Relaxed point defects in Cs2AgSbBr6 (Fm-3m)

Each is one defect in a periodic cell, named by the atoms that it adds and removes. Nearby atoms may have rearranged, and its site needn't be the most stable one. Unless it was free, the lattice is the bulk crystal's, which may come from another functional.

One Br vacancy (Ag6Br35Cs12Sb6, net moment 1 μB), relaxed in r2SCAN+rVV10:
59
Lattice="11.1323 -5.5662 5.5662 22.2646 0 0 16.6985 -5.5662 22.2646" pbc="T T T"
Sb 0.496 -0.008 0.008
Ag 5.567 -0.013 0.013
Sb 11.16 -0.007 0.007
Br 13.979 -0.011 0.011
Ag 16.814 -0.005 0.005
Br 19.482 -0.019 0.019
Cs 13.874 -2.696 2.696
Cs 19.535 -2.706 2.706
Cs 8.396 -2.881 2.881
Cs 25.056 -2.893 2.893
Br 19.504 -5.557 5.557
Br 16.403 -2.859 5.58
Br 11.329 -2.794 5.59
Br 22.295 -2.792 5.573
Br 27.79 -2.771 5.582
Cs 8.422 -2.902 8.244
Br 16.456 -5.567 8.299
Br 33.624 -5.581 8.345
Cs 19.424 -2.837 8.332
Br 22.27 -5.559 8.366
Br 27.757 -5.59 8.379
Cs 25.036 -2.77 8.378
Cs 13.909 -2.659 8.504
Br 30.592 -5.701 11.065
Br 19.498 -5.603 11.095
Sb 27.768 -5.592 11.126
Ag 33.37 -5.581 11.113
Br 11.118 -2.819 11.131
Br 27.885 -2.827 11.103
Sb 16.653 -5.573 11.15
Ag 22.245 -5.587 11.158
Br 25.021 -5.418 11.181
Br 13.914 -5.557 11.269
Br 16.712 -5.589 13.901
Br 33.355 -5.613 13.899
Br 27.816 -5.565 13.952
Br 22.318 -5.537 13.959
Br 19.455 -5.615 16.55
Br 27.789 -8.333 16.745
Br 33.411 -8.335 16.721
Br 30.612 -5.703 16.689
Ag 16.678 -5.592 16.72
Sb 22.202 -5.56 16.724
Sb 33.351 -5.584 16.706
Ag 27.803 -5.547 16.713
Br 36.196 -5.529 16.736
Br 25.026 -5.499 16.834
Cs 41.74 -8.504 19.358
Cs 30.602 -8.378 19.468
Cs 24.99 -8.332 19.536
Br 16.896 -5.59 19.492
Br 27.861 -5.573 19.491
Br 33.356 -5.582 19.469
Cs 36.253 -8.244 19.6
Br 21.969 -5.58 19.557
Br 27.836 -8.366 22.258
Br 33.323 -8.379 22.288
Br 22.023 -8.299 22.265
Br 39.19 -8.345 22.279
